Relaxed surfaces of BaBON (P21/c)

Miller indices refer to the conventional cell with roughly a = 6.8 Å, b = 8.2 Å, c = 14.4 Å, beta = 117.5°. A slab's termination, or an adsorbate's site, needn't be the most stable one. Unless it was free, the lattice is the bulk crystal's, which may come from another functional.

A (100) slab (24 B, 24 Ba, 24 N and 24 O atoms), relaxed in r2SCAN:
96
Lattice="8.1894 0 0 0 14.4169 0 0 0 27.6102" pbc="T T F"
O 1.103 2.33 8.386
O 2.992 9.539 8.386
B 1.085 1.02 8.868
B 3.01 8.229 8.868
N 2.372 0.371 9.175
N 7.958 0.433 9.186
Ba 3.193 3.34 9.208
N 1.722 7.58 9.175
N 4.326 7.641 9.186
Ba 0.902 10.548 9.208
Ba 7.238 3.36 9.271
Ba 5.046 10.569 9.271
Ba 5.141 0.079 9.588
O 5.381 5.395 9.619
Ba 7.143 7.287 9.588
O 6.903 12.604 9.619
B 1.813 6.242 9.711
B 4.271 6.277 9.662
B 2.282 13.451 9.711
B 8.013 13.486 9.662
O 0.694 5.359 9.778
O 3.401 12.567 9.778
N 3.057 5.712 10.288
N 1.037 12.921 10.288
N 5.133 2.363 11.181
N 7.151 9.571 11.181
B 3.909 1.871 11.838
O 2.81 2.738 11.787
B 0.185 9.08 11.838
O 1.285 9.946 11.787
Ba 1.041 0.805 11.936
B 6.344 1.91 11.868
O 7.422 2.824 11.879
Ba 3.053 8.014 11.936
B 5.94 9.118 11.868
O 4.862 10.033 11.879
Ba 5.009 4.8 12.336
Ba 7.275 12.008 12.336
Ba 1.105 4.755 12.385
Ba 2.99 11.964 12.385
N 3.845 0.574 12.494
N 6.429 0.599 12.494
N 0.249 7.782 12.494
N 5.855 7.807 12.494
B 5.139 0.008 12.838
B 7.145 7.217 12.838
O 7.132 6.054 13.657
O 5.152 13.263 13.657
O 3.037 6.095 13.953
O 1.058 13.303 13.953
B 3.05 4.933 14.772
B 1.044 12.141 14.772
N 1.76 4.342 15.117
N 4.344 4.367 15.116
N 2.335 11.551 15.117
N 7.94 11.576 15.116
Ba 7.085 0.186 15.225
Ba 5.199 7.394 15.225
Ba 3.18 0.141 15.274
Ba 0.914 7.349 15.274
O 0.767 2.117 15.731
B 1.845 3.031 15.743
Ba 7.148 4.136 15.675
O 3.328 9.325 15.731
B 2.25 10.24 15.743
Ba 5.136 11.344 15.675
O 5.38 2.203 15.824
B 4.28 3.07 15.772
O 6.904 9.412 15.824
B 8.004 10.278 15.772
N 3.057 2.578 16.429
N 1.038 9.787 16.429
N 7.152 6.437 17.322
N 5.132 13.646 17.322
O 4.788 6.791 17.833
O 7.496 13.999 17.833
B 0.176 5.872 17.948
B 5.907 5.907 17.9
B 3.919 13.081 17.948
B 6.377 13.116 17.9
Ba 3.048 4.862 18.022
O 1.287 6.754 17.992
Ba 1.046 12.071 18.022
O 2.808 13.963 17.992
Ba 0.952 1.581 18.339
Ba 3.143 8.789 18.339
Ba 4.996 1.601 18.402
N 0.231 4.508 18.424
N 5.817 4.57 18.435
Ba 7.288 8.809 18.402
N 3.863 11.717 18.424
N 6.467 11.778 18.435
B 7.104 3.921 18.742
B 5.18 11.129 18.742
O 7.087 2.611 19.225
O 5.197 9.819 19.225

A (012) slab (36 B, 36 Ba, 36 N and 36 O atoms), relaxed in r2SCAN:
144
Lattice="6.8318 0 0 -0.1663 20.7769 0 0 0 31.3821" pbc="T T F"
O 5.514 4.765 7.954
Ba 4.42 2.581 8.173
N 6.685 0.465 8.733
O 1.752 2.067 8.811
Ba 1.068 4.702 8.754
Ba 2.137 20.059 9.038
B 5.013 5.407 9.09
B 0.442 1.679 9.235
O 1.858 16.96 9.196
O 4.817 19.46 9.281
Ba 0.886 14.617 9.387
B 5.323 20.747 9.387
N 3.79 4.843 9.705
N 5.789 6.486 9.709
O 5.032 14.082 9.946
Ba 4.433 16.928 9.911
N 3.139 12.463 9.985
N 4.697 0.89 10.275
N 6.669 2.529 10.283
Ba 5.535 11.286 10.347
B 3.732 13.721 10.404
B 4.973 7.373 10.545
B 1.409 17.37 10.45
B 1.967 11.994 10.7
B 3.192 5.658 10.754
O 5.41 8.691 10.78
O 1.539 10.666 10.792
B 5.519 1.901 10.948
Ba 1.132 8.095 11.018
N 0.241 16.764 11.079
N 2.175 18.439 11.099
N 3.757 6.903 11.239
O 1.924 5.244 11.272
N 3.12 14.595 11.431
Ba 2.456 2.42 11.472
N 1.134 12.961 11.48
Ba 6.084 4.779 11.945
B 1.369 19.299 11.971
O 1.769 20.638 12.043
B 1.979 13.986 12.118
B 6.477 17.575 12.139
O 5.126 2.26 12.254
Ba 4.431 19.94 12.3
Ba 5.756 14.475 12.614
O 5.183 17.21 12.584
N 0.222 18.788 12.705
O 5.252 11.403 12.912
Ba 4.295 8.979 13.143
Ba 2.6 16.745 13.292
O 1.599 14.359 13.415
Ba 1.096 11.349 13.623
N 6.647 6.945 13.703
O 1.638 8.586 13.713
Ba 2.45 5.859 13.976
O 1.908 2.796 14.096
B 0.383 8.173 14.238
B 4.848 11.841 14.183
O 5.058 5.118 14.305
Ba 0.931 0.292 14.421
B 5.496 6.439 14.443
N 5.647 12.914 14.782
Ba 4.586 2.557 14.92
N 3.711 11.241 14.868
N 3.152 18.917 15.031
O 4.972 20.569 14.966
N 4.706 7.294 15.335
N 6.648 8.953 15.333
Ba 5.765 17.847 15.327
B 1.496 3.169 15.392
B 3.71 20.184 15.488
B 4.837 13.827 15.595
O 5.24 15.18 15.606
O 1.592 17.099 15.776
B 1.995 18.452 15.788
B 3.122 12.095 15.894
N 0.35 2.549 16.049
N 2.292 4.208 16.047
B 5.502 8.333 15.99
Ba 1.066 14.432 16.055
O 1.859 11.71 16.416
N 3.68 13.362 16.351
N 3.287 0.261 16.514
Ba 2.412 8.945 16.462
N 1.185 19.365 16.6
B 1.502 5.063 16.939
Ba 6.067 11.21 16.961
B 6.615 3.329 17.144
O 1.941 6.384 17.077
B 1.984 20.438 17.199
O 5.091 8.706 17.286
Ba 4.548 5.643 17.406
O 5.36 2.916 17.669
N 0.351 4.557 17.679
Ba 5.902 0.153 17.759
O 5.232 17.92 17.967
Ba 4.232 15.533 18.09
Ba 2.703 2.523 18.239
O 1.746 0.099 18.47
N 6.61 13.491 18.677
O 1.649 15.069 18.798
Ba 1.076 17.804 18.768
O 1.872 9.242 19.128
Ba 2.401 12.339 19.082
B 0.355 14.704 19.243
O 5.063 11.641 19.339
B 4.853 18.293 19.264
Ba 0.914 6.723 19.437
B 5.463 12.98 19.411
Ba 4.543 9.082 19.91
N 5.697 19.317 19.902
N 3.712 17.684 19.951
N 3.241 4.599 20.144
O 5.074 6.258 20.11
N 4.657 13.84 20.283
N 6.591 15.514 20.303
Ba 5.866 3.407 20.364
B 1.479 9.601 20.435
O 5.459 0.836 20.59
O 1.589 2.811 20.602
B 3.806 5.844 20.628
B 4.865 20.285 20.682
B 2.025 4.129 20.837
B 5.422 14.909 20.932
Ba 1.463 0.216 21.035
B 3.1 18.558 20.978
N 0.33 8.973 21.099
N 2.301 10.612 21.107
O 1.8 18.197 21.437
N 3.693 19.816 21.397
Ba 2.399 15.351 21.471
N 1.209 5.016 21.673
N 3.208 6.659 21.677
B 1.509 11.531 21.995
Ba 5.946 17.662 21.995
B 6.556 9.823 22.147
O 2.015 12.819 22.101
O 4.974 15.319 22.187
B 1.985 6.095 22.292
Ba 4.695 12.22 22.344
Ba 5.93 6.8 22.628
O 5.246 9.435 22.571
N 0.313 11.037 22.649
Ba 2.578 8.921 23.209
O 1.484 6.737 23.428

A (023) slab (48 B, 48 Ba, 48 N and 48 O atoms), relaxed in r2SCAN with the first 60 atoms held:
192
Lattice="6.8318 0 0 -0.3327 35.4579 0 0 0 28.7781" pbc="T T F"
B 1.348 16.251 12.242
B 4.689 25.062 12.295
N 1.189 11.548 12.777
N 0.19 15.558 12.791
N 4.522 20.413 12.778
N 3.122 13.21 12.947
N 3.543 24.379 12.878
N 2.144 17.175 13.048
N 6.475 22.031 13.035
N 5.476 26.041 13.049
B 1.976 12.527 13.531
B 5.317 21.338 13.584
Ba 4.288 7.519 13.805
Ba 0.623 34.117 13.81
O 1.933 1.166 13.868
O 5.285 9.904 13.946
B 6.46 16.163 13.99
B 2.961 25.059 14.023
B 4.681 26.81 14.005
N 6.621 5.417 14.062
Ba 5.76 12.986 14.08
B 1.357 17.89 14.056
Ba 2.246 21.833 14.148
N 2.976 31.922 14.103
Ba 2.428 4.277 14.241
O 1.629 7.012 14.345
O 5.099 28.127 14.251
Ba 5.579 30.801 14.256
O 4.796 33.557 14.295
O 5.046 3.518 14.404
O 5.203 15.685 14.433
O 1.786 19.179 14.374
Ba 4.404 18.42 14.537
O 1.704 24.598 14.483
Ba 0.92 27.354 14.522
O 1.4 30.028 14.527
Ba 4.585 0.864 14.63
B 5.475 4.807 14.722
Ba 1.072 9.711 14.698
N 0.211 17.28 14.716
N 3.523 26.233 14.675
B 0.372 6.535 14.788
O 1.547 12.793 14.832
B 1.818 31.345 14.773
B 3.538 33.095 14.755
O 4.899 21.531 14.91
Ba 2.543 15.178 14.973
Ba 5.876 24.038 14.968
B 1.514 1.359 15.194
B 4.856 10.17 15.247
N 0.357 0.666 15.743
N 4.688 5.522 15.73
N 1.023 32.114 15.729
N 3.71 9.487 15.831
N 2.956 33.776 15.9
N 2.31 2.284 16
N 6.642 7.139 15.987
N 5.643 11.149 16.001
B 5.484 6.446 16.536
B 1.81 33.093 16.483
Ba 0.794 28.565 7.945
Ba 4.428 1.899 7.954
O 1.745 30.888 8.05
O 5.514 4.083 8.067
N 6.394 35.166 8.198
N 3.015 26.312 8.285
Ba 2.026 33.994 8.327
O 1.778 1.297 8.511
Ba 5.571 25.309 8.514
O 4.924 27.891 8.492
O 4.699 33.317 8.47
O 1.293 24.508 8.765
Ba 4.315 30.765 8.767
B 5.196 34.581 8.762
B 0.468 0.845 8.868
Ba 1.071 3.911 8.856
B 1.803 25.776 8.889
B 3.598 27.49 8.881
B 5.016 4.541 9.291
B 1.285 31.127 9.346
N 3.795 3.889 9.819
N 0.966 26.651 9.801
N 4.389 35.358 9.766
N 0.116 30.433 9.88
N 6.683 1.534 10.023
N 2.985 28.226 10.003
N 5.796 5.511 10.064
N 2.046 32.094 10.135
B 5.536 0.808 10.583
B 1.826 27.54 10.592
Ba 0.892 13.577 10.939
B 3.199 4.54 10.982
B 4.98 6.268 11.021
O 1.808 15.983 10.954
Ba 4.128 22.355 10.974
O 5.115 24.75 10.983
B 6.35 31.08 11.048
B 1.238 32.814 11.122
Ba 2.467 1.266 11.213
N 3.173 11.333 11.191
Ba 2.114 19.041 11.232
N 6.489 20.245 11.169
Ba 5.631 27.961 11.179
O 1.933 4.051 11.437
O 5.419 7.536 11.439
Ba 5.594 10.151 11.386
O 5.04 12.971 11.394
O 4.796 18.393 11.441
O 5.061 30.642 11.445
O 1.642 34.119 11.404
O 1.582 21.765 11.531
N 3.766 5.699 11.64
Ba 1.14 6.897 11.588
Ba 0.961 24.544 11.603
Ba 4.297 33.398 11.558
O 1.581 9.423 11.686
Ba 4.404 15.813 11.702
B 5.306 19.646 11.75
B 2.012 10.743 11.832
B 3.745 12.517 11.797
N 0.089 32.201 11.772
O 5.141 0.96 11.926
B 0.251 21.357 11.869
O 1.453 27.727 11.928
Ba 6.081 3.505 12.023
Ba 2.445 30.102 12.062
Ba 4.054 28.052 16.716
Ba 0.751 19.192 16.755
B 6.581 1.34 16.909
B 4.82 11.954 16.946
O 1.691 21.737 16.852
O 5.046 30.428 16.85
B 1.526 3.051 17.029
B 3.086 10.18 16.982
N 6.411 25.954 17.006
Ba 2.428 6.884 17.076
O 5.251 13.274 17.093
N 3.066 16.998 17.138
O 5.25 0.932 17.247
Ba 5.692 15.8 17.19
Ba 2.202 24.757 17.22
Ba 5.539 33.611 17.176
O 2.036 4.304 17.337
O 1.413 15.161 17.339
O 4.899 18.646 17.341
O 1.438 27.513 17.333
O 1.792 9.726 17.384
Ba 1.238 12.546 17.392
O 4.857 24.035 17.374
Ba 4.718 3.656 17.546
N 0.343 2.452 17.609
N 3.658 11.364 17.587
Ba 4.365 21.431 17.565
Ba 0.869 30.194 17.599
B 5.262 25.341 17.656
B 0.149 27.075 17.73
Ba 2.703 0.342 17.804
O 5.024 6.714 17.824
Ba 5.94 9.12 17.839
B 1.852 16.429 17.757
B 3.632 18.157 17.796
O 1.384 33.404 17.795
B 1.295 21.889 18.195
B 4.673 30.615 18.186
N 4.453 26.061 18.643
N 1.036 17.186 18.714
N 0.149 21.163 18.755
N 3.514 29.929 18.775
N 6.383 27.722 18.898
N 3.037 18.808 18.959
N 2.11 22.797 19.012
N 5.533 31.503 18.977
B 5.214 27.028 19.432
B 1.816 18.156 19.487
Ba 5.761 18.786 19.922
B 6.364 21.852 19.91
B 2.901 30.665 19.897
B 4.696 32.379 19.889
B 1.303 23.574 20.016
Ba 2.185 27.39 20.011
O 5.206 33.647 20.014
O 5.054 21.4 20.267
O 1.8 24.838 20.308
O 1.575 30.264 20.286
Ba 0.928 32.846 20.264
Ba 4.473 24.161 20.451
N 3.484 31.842 20.493
N 0.105 22.989 20.58
O 1.318 18.614 20.711
O 4.754 27.267 20.728
Ba 2.404 20.798 20.824
Ba 5.706 29.59 20.833

A (101) slab (36 B, 36 Ba, 36 N and 36 O atoms), relaxed in r2SCAN:
144
Lattice="8.1894 0 0 0 18.5902 0 0 0 31.0445" pbc="T T F"
Ba 3.354 1.811 7.933
Ba 7.072 1.847 8.09
O 0.773 3.378 8.882
O 5.415 3.516 8.873
B 3.037 6.437 9.139
O 3.007 7.819 9.148
B 1.857 4.265 9.208
B 4.305 4.349 9.248
N 1.758 5.689 9.153
N 4.361 5.771 9.238
N 5.069 0.262 9.32
O 2.583 0.214 9.543
N 3.102 3.58 9.628
Ba 7.198 5.354 9.567
B 3.837 18.094 9.704
Ba 0.993 16.664 9.875
B 6.285 18.218 9.895
O 7.419 0.524 10.053
N 3.818 16.789 10.246
Ba 0.93 8.597 10.304
N 6.402 16.88 10.326
Ba 5.038 8.609 10.393
B 5.125 16.15 10.451
O 5.163 14.866 10.982
Ba 1.137 1.981 11.335
O 6.889 10.331 11.314
O 1.036 14.633 11.286
O 3.353 10.263 11.436
Ba 5.069 2.045 11.474
B 1.035 13.235 11.501
N 2.32 12.549 11.645
B 2.247 11.115 11.718
B 7.984 11.146 11.688
Ba 5.125 12.335 11.746
N 7.929 12.583 11.679
N 7.16 6.946 11.777
Ba 3.074 5.23 12.006
N 1.011 10.406 12.108
B 0.201 6.263 12.212
N 0.267 4.808 12.334
B 5.95 6.282 12.274
N 5.873 4.827 12.412
B 7.167 4.162 12.523
O 1.304 7.082 12.453
O 4.868 7.127 12.588
Ba 3.187 15.251 12.614
Ba 7.071 15.288 12.664
O 7.172 2.789 12.898
O 3.074 2.756 13.208
N 1.798 0.715 13.711
B 3.076 1.4 13.654
Ba 7.25 8.888 13.725
O 0.784 17.03 13.717
Ba 2.989 8.855 13.759
N 4.374 0.779 13.875
O 5.454 17.122 13.964
B 1.879 17.866 13.972
B 4.32 17.916 14.094
Ba 7.209 0.348 14.285
N 5.111 13.717 14.288
Ba 1.011 12.051 14.4
N 3.086 17.244 14.512
B 3.895 13.029 14.729
B 6.322 13.064 14.774
Ba 0.923 3.58 14.934
N 3.824 11.583 14.878
N 6.418 11.614 14.895
Ba 5.204 3.598 14.997
B 5.125 10.948 14.989
O 2.803 13.857 15.037
O 7.384 13.919 15.153
O 5.139 9.572 15.366
O 1.045 9.622 15.679
O 3.289 5.275 15.892
O 6.898 5.337 16.008
Ba 1.109 15.596 16.047
N 2.323 7.58 16.149
B 1.031 8.246 16.056
Ba 5.018 15.614 16.111
N 7.919 7.612 16.167
B 2.227 6.131 16.271
B 7.99 6.165 16.316
N 7.181 1.95 16.532
Ba 5.106 7.143 16.644
Ba 3.114 0.257 16.759
N 1.016 5.477 16.757
B 0.225 1.278 16.951
B 5.974 1.328 17.073
O 1.359 2.072 17.08
N 0.279 18.415 17.169
O 4.878 2.164 17.327
Ba 3.155 10.306 17.319
Ba 7.084 10.339 17.285
N 5.892 18.48 17.333
B 7.171 17.794 17.391
O 7.169 16.439 17.836
O 3.077 16.405 18.146
Ba 2.976 3.906 18.38
Ba 7.282 3.943 18.431
O 0.774 12.067 18.456
B 3.073 15.032 18.521
O 5.399 12.112 18.591
N 1.779 14.368 18.632
N 4.362 14.386 18.71
B 1.856 12.912 18.771
B 4.295 12.931 18.833
N 5.106 8.788 18.937
Ba 7.168 13.964 19.038
Ba 1.03 6.86 19.299
B 6.342 8.08 19.326
N 3.065 12.248 19.268
N 3.835 6.612 19.366
N 6.415 6.645 19.399
B 3.889 8.048 19.356
B 5.129 5.959 19.543
O 7.448 8.932 19.608
Ba 0.974 17.15 19.57
O 2.794 8.864 19.731
Ba 5.232 17.213 19.709
O 5.131 4.562 19.758
O 1.068 4.328 20.062
B 1.031 3.044 20.594
N 2.307 2.314 20.719
Ba 0.944 10.585 20.651
Ba 5.025 10.597 20.741
N 7.912 2.406 20.799
O 3.324 0.08 20.991
B 2.191 0.976 21.149
Ba 5.088 2.531 21.17
B 7.932 1.101 21.341
N 7.197 15.614 21.417
O 6.678 0.39 21.501
Ba 3.104 13.84 21.477
N 0.974 0.342 21.724
N 0.266 13.423 21.806
B 0.21 14.845 21.796
B 5.952 14.93 21.836
O 7.101 11.376 21.897
B 7.131 12.757 21.906
N 5.852 13.506 21.891
O 1.32 15.678 22.171
O 4.867 15.816 22.162
Ba 2.977 17.347 22.955
Ba 7.449 17.383 23.112

A (001) slab (12 B, 12 Ba, 12 N and 12 O atoms), relaxed in r2SCAN:
48
Lattice="6.8318 0 0 0 8.1894 0 0 0 27.4038" pbc="T T F"
O 5.422 3.402 8.197
O 5.452 6.856 8.241
N 5.759 1.039 8.734
B 4.932 2.257 8.792
Ba 0.954 2.981 8.802
Ba 0.989 7.324 8.759
B 4.951 8.004 8.824
N 3.676 2.317 9.572
Ba 4.321 5.128 9.642
N 3.708 7.939 9.628
B 3.118 1.035 9.927
O 1.568 5.177 10.307
O 1.817 1.029 10.548
B 0.363 5.155 11.068
N 6.651 3.85 11.413
Ba 6.071 1.011 11.475
N 6.665 6.435 11.508
Ba 2.469 3.182 12.283
B 5.498 3.905 12.308
Ba 2.464 7.091 12.321
B 5.51 6.334 12.396
N 4.701 5.123 12.472
O 5.068 2.797 13.048
O 5.098 7.402 13.225
O 1.9 0.787 14.179
O 1.93 5.393 14.356
N 2.297 3.067 14.932
B 1.488 1.855 15.008
Ba 4.534 1.099 15.083
B 1.5 4.285 15.095
Ba 4.529 5.007 15.121
N 0.333 1.754 15.895
Ba 0.927 7.178 15.928
N 0.347 4.34 15.991
B 6.635 3.035 16.336
O 5.181 7.161 16.856
O 5.43 3.013 17.097
B 3.88 7.154 17.477
N 3.29 0.25 17.776
Ba 2.677 3.061 17.762
N 3.322 5.873 17.832
B 2.047 0.186 18.579
Ba 6.009 0.865 18.644
Ba 6.044 5.209 18.602
B 2.067 5.933 18.612
N 1.24 7.15 18.67
O 1.546 1.334 19.163
O 1.576 4.788 19.207

A (100) slab (36 B, 36 Ba, 36 N and 36 O atoms), relaxed in r2SCAN with the first 56 atoms held:
144
Lattice="8.1894 0 0 0 14.4169 0 0 0 33.668" pbc="T T F"
B 7.142 7.201 12.838
B 5.142 14.41 12.838
O 7.131 6.042 13.652
O 5.153 13.251 13.652
O 3.036 6.107 13.958
O 1.058 13.316 13.958
B 3.048 4.948 14.772
B 1.047 12.157 14.772
N 1.764 4.339 15.087
N 4.345 4.411 15.148
N 2.331 11.547 15.087
N 7.939 11.619 15.148
Ba 3.183 0.149 15.239
Ba 0.912 7.358 15.239
Ba 7.091 0.21 15.253
Ba 5.193 7.418 15.253
O 0.758 2.138 15.718
B 1.849 3.023 15.707
B 4.292 3.085 15.75
Ba 7.169 4.157 15.668
O 3.336 9.347 15.718
B 2.246 10.231 15.707
B 7.992 10.294 15.75
Ba 5.115 11.365 15.668
O 5.415 2.258 15.802
O 6.869 9.466 15.802
N 3.07 2.559 16.363
N 1.024 9.768 16.363
N 7.165 6.432 17.305
N 5.119 13.64 17.305
B 0.198 5.905 17.918
O 1.32 6.733 17.866
B 3.897 13.114 17.918
O 2.775 13.941 17.866
Ba 3.075 4.834 18
B 5.943 5.968 17.961
O 4.853 6.852 17.95
Ba 1.02 12.043 18
B 6.341 13.177 17.961
O 7.431 14.061 17.95
Ba 1.099 1.573 18.415
Ba 5.007 1.633 18.429
Ba 2.996 8.781 18.415
Ba 7.278 8.841 18.429
N 0.25 4.58 18.52
N 3.844 11.789 18.52
N 5.859 4.652 18.581
N 6.425 11.861 18.581
B 7.142 4.043 18.896
B 5.142 11.251 18.896
O 7.131 2.884 19.71
O 5.153 10.092 19.71
O 3.036 2.949 20.016
O 1.058 10.157 20.016
B 3.048 1.79 20.83
B 1.047 8.998 20.83
O 1.099 2.324 8.39
O 2.996 9.532 8.39
B 1.082 1.013 8.87
B 3.013 8.222 8.87
N 2.369 0.364 9.173
N 7.955 0.425 9.191
Ba 3.19 3.333 9.209
N 1.726 7.572 9.173
N 4.329 7.634 9.191
Ba 0.905 10.541 9.209
Ba 7.234 3.353 9.277
Ba 5.05 10.561 9.277
Ba 5.138 0.071 9.591
O 5.385 5.39 9.632
Ba 7.146 7.28 9.591
O 6.899 12.599 9.632
B 1.815 6.234 9.707
B 4.273 6.27 9.669
B 2.28 13.443 9.707
B 8.011 13.479 9.669
O 0.698 5.35 9.767
O 3.397 12.558 9.767
N 3.058 5.705 10.29
N 1.037 12.913 10.29
N 5.137 2.355 11.184
N 7.147 9.563 11.184
B 3.914 1.857 11.834
O 2.814 2.725 11.79
B 0.181 9.066 11.834
O 1.28 9.934 11.79
Ba 1.038 0.801 11.939
B 6.346 1.905 11.877
O 7.423 2.821 11.886
Ba 3.056 8.009 11.939
B 5.938 9.114 11.877
O 4.861 10.03 11.886
Ba 5.006 4.794 12.346
Ba 7.278 12.002 12.346
Ba 1.108 4.75 12.377
Ba 2.987 11.958 12.377
N 3.849 0.552 12.474
N 6.431 0.598 12.513
N 0.245 7.76 12.474
N 5.853 7.807 12.513
N 1.758 1.184 21.155
N 4.34 1.231 21.194
N 2.337 8.393 21.155
N 7.944 8.439 21.194
Ba 0.911 4.197 21.322
Ba 5.203 4.241 21.291
Ba 3.183 11.406 21.322
Ba 7.081 11.45 21.291
Ba 7.151 0.981 21.729
Ba 5.133 8.19 21.729
O 3.328 6.17 21.782
B 2.252 7.086 21.791
B 8.008 7.133 21.834
O 0.766 13.378 21.782
B 1.843 14.294 21.791
B 4.276 14.342 21.834
O 6.909 6.265 21.878
O 5.375 13.474 21.878
N 1.042 6.636 22.484
N 3.052 13.844 22.484
N 7.152 3.286 23.378
N 5.132 10.495 23.378
O 4.792 3.641 23.901
O 7.492 10.85 23.901
B 0.178 2.721 23.999
B 5.909 2.756 23.961
O 1.29 3.601 24.036
B 3.916 9.929 23.999
B 6.375 9.965 23.961
O 2.804 10.809 24.036
Ba 3.051 1.711 24.077
Ba 1.043 8.92 24.077
Ba 3.139 5.638 24.391
Ba 0.956 12.847 24.391
N 0.234 1.357 24.477
N 5.82 1.419 24.495
Ba 7.284 5.658 24.459
N 3.861 8.565 24.477
N 6.464 8.627 24.495
Ba 5 12.867 24.459
B 7.107 0.769 24.798
B 5.177 7.978 24.798
O 5.193 6.667 25.278
O 7.091 13.876 25.278

A (012) slab (48 B, 48 Ba, 48 N and 48 O atoms), relaxed in r2SCAN with the first 72 atoms held:
192
Lattice="6.8318 0 0 -0.1663 20.7769 0 0 0 36.4208" pbc="T T F"
N 5.643 12.943 14.796
Ba 4.585 2.568 14.9
N 3.71 11.274 14.863
N 3.143 18.914 15.003
O 4.962 20.56 14.961
N 4.688 7.334 15.327
Ba 5.745 17.827 15.315
B 1.514 3.138 15.388
N 6.642 8.972 15.352
B 3.704 20.169 15.482
B 4.847 13.84 15.633
O 5.266 15.179 15.689
O 1.566 17.1 15.693
B 1.985 18.439 15.749
B 3.127 12.11 15.9
N 0.357 2.53 16.03
B 5.484 8.364 15.994
N 2.31 4.168 16.055
Ba 1.086 14.452 16.068
O 1.87 11.718 16.421
N 3.689 13.365 16.379
N 3.289 0.228 16.519
Ba 2.413 8.934 16.482
N 1.189 19.336 16.586
B 1.523 5.018 16.951
Ba 6.042 11.233 16.98
B 6.627 3.299 17.131
O 1.952 6.34 17.083
B 1.976 20.412 17.193
O 5.065 8.744 17.279
Ba 4.571 5.611 17.352
O 5.369 2.889 17.638
Ba 5.927 0.168 17.671
N 0.377 4.508 17.691
O 5.285 17.875 17.977
Ba 2.71 2.464 18.244
Ba 4.288 15.494 18.176
O 1.713 0.083 18.443
N 6.621 13.45 18.73
Ba 1.072 17.79 18.749
O 1.629 15.069 18.783
O 1.933 9.214 19.142
Ba 2.428 12.346 19.069
B 4.856 18.323 19.227
O 5.046 11.618 19.338
B 0.372 14.659 19.29
Ba 0.956 6.725 19.44
B 5.475 12.94 19.47
N 5.643 19.399 19.835
Ba 4.585 9.024 19.939
N 3.71 17.729 19.902
N 3.309 4.593 20.042
O 5.128 6.239 20
Ba 5.912 3.506 20.353
B 1.514 9.594 20.427
N 4.688 13.79 20.366
N 6.642 15.428 20.391
B 3.871 5.847 20.521
O 5.432 0.858 20.728
O 1.733 2.779 20.731
B 4.847 20.296 20.672
B 2.151 4.118 20.788
B 3.127 18.566 20.939
B 5.484 14.82 21.033
Ba 1.253 0.131 21.106
N 0.357 8.986 21.069
N 2.31 10.623 21.094
N 3.689 19.821 21.417
Ba 2.413 15.39 21.521
O 1.87 18.174 21.459
N 1.356 5.015 21.625
N 3.289 6.684 21.558
O 5.503 4.784 7.96
Ba 4.414 2.6 8.168
N 6.682 0.481 8.724
O 1.748 2.085 8.799
Ba 1.06 4.724 8.761
Ba 2.137 20.077 9.015
B 5.003 5.421 9.1
B 0.439 1.695 9.225
O 1.854 16.955 9.171
O 4.815 19.473 9.272
Ba 0.887 14.61 9.378
B 5.321 20.762 9.378
N 3.781 4.856 9.716
N 5.781 6.497 9.722
O 5.032 14.081 9.938
Ba 4.43 16.93 9.889
N 3.142 12.458 9.987
N 4.695 0.904 10.268
N 6.665 2.545 10.275
Ba 5.543 11.292 10.351
B 3.732 13.719 10.399
B 1.401 17.374 10.419
B 4.966 7.385 10.558
B 1.97 11.991 10.705
B 3.185 5.669 10.768
O 5.403 8.702 10.789
O 1.544 10.664 10.803
B 5.518 1.916 10.939
Ba 1.124 8.103 11.039
N 0.235 16.768 11.054
N 2.162 18.45 11.063
O 1.917 5.254 11.288
N 3.752 6.913 11.254
N 3.119 14.598 11.42
Ba 2.454 2.432 11.462
N 1.135 12.962 11.478
B 1.359 19.307 11.938
Ba 6.077 4.797 11.952
O 1.763 20.645 12.017
B 1.98 13.988 12.112
B 6.472 17.579 12.115
O 5.126 2.273 12.247
Ba 4.424 19.943 12.283
Ba 5.758 14.472 12.609
O 5.181 17.208 12.566
N 0.212 18.797 12.673
O 5.257 11.439 12.915
Ba 4.281 9.014 13.145
Ba 2.587 16.753 13.247
O 1.602 14.366 13.408
Ba 1.094 11.364 13.643
N 6.638 6.972 13.71
O 1.634 8.603 13.732
Ba 2.436 5.87 13.999
O 1.927 2.77 14.091
B 4.849 11.873 14.187
O 5.049 5.146 14.318
B 0.376 8.197 14.254
Ba 0.936 0.275 14.396
B 5.483 6.473 14.444
B 1.515 11.485 21.977
Ba 6.062 17.683 22.025
O 1.949 12.811 22.102
B 2.149 6.085 22.234
B 6.622 9.761 22.167
O 5.071 15.188 22.33
Ba 4.563 12.087 22.421
O 5.364 9.355 22.689
N 0.36 10.986 22.711
Ba 5.904 6.594 22.777
O 5.396 3.591 23.013
Ba 4.411 1.205 23.173
Ba 2.717 8.944 23.276
O 1.741 6.518 23.506
N 6.62 19.938 23.747
Ba 1.24 3.486 23.812
O 1.817 0.749 23.855
Ba 2.408 18.791 24.138
O 1.872 15.684 24.174
B 0.527 0.378 24.306
B 5.018 3.969 24.309
O 5.069 18.089 24.404
Ba 0.922 13.161 24.469
B 5.473 19.427 24.483
N 5.863 4.996 24.943
N 3.879 3.36 25.001
Ba 4.545 15.526 24.959
O 5.081 12.704 25.133
N 3.247 11.045 25.167
N 6.763 1.189 25.367
Ba 5.874 9.855 25.381
N 4.669 20.285 25.358
B 1.48 16.042 25.481
O 5.455 7.294 25.618
O 1.595 9.256 25.632
B 5.028 5.967 25.716
B 3.813 12.289 25.653
B 2.033 10.573 25.863
B 5.597 0.583 26.001
B 3.266 4.239 26.022
Ba 1.455 6.666 26.069
N 0.333 15.413 26.146
N 2.303 17.054 26.153
N 3.857 5.5 26.434
Ba 2.568 1.028 26.532
O 1.966 3.877 26.483
N 1.217 11.461 26.699
N 3.217 13.102 26.705
Ba 6.111 3.348 27.043
B 1.511 17.973 27.043
O 2.017 19.261 27.148
B 6.56 16.263 27.196
O 5.144 1.003 27.25
B 1.995 12.537 27.321
Ba 4.694 18.657 27.406
O 5.25 15.873 27.621
Ba 5.938 13.234 27.66
N 0.316 17.477 27.697
Ba 2.584 15.358 28.253
O 1.495 13.174 28.46
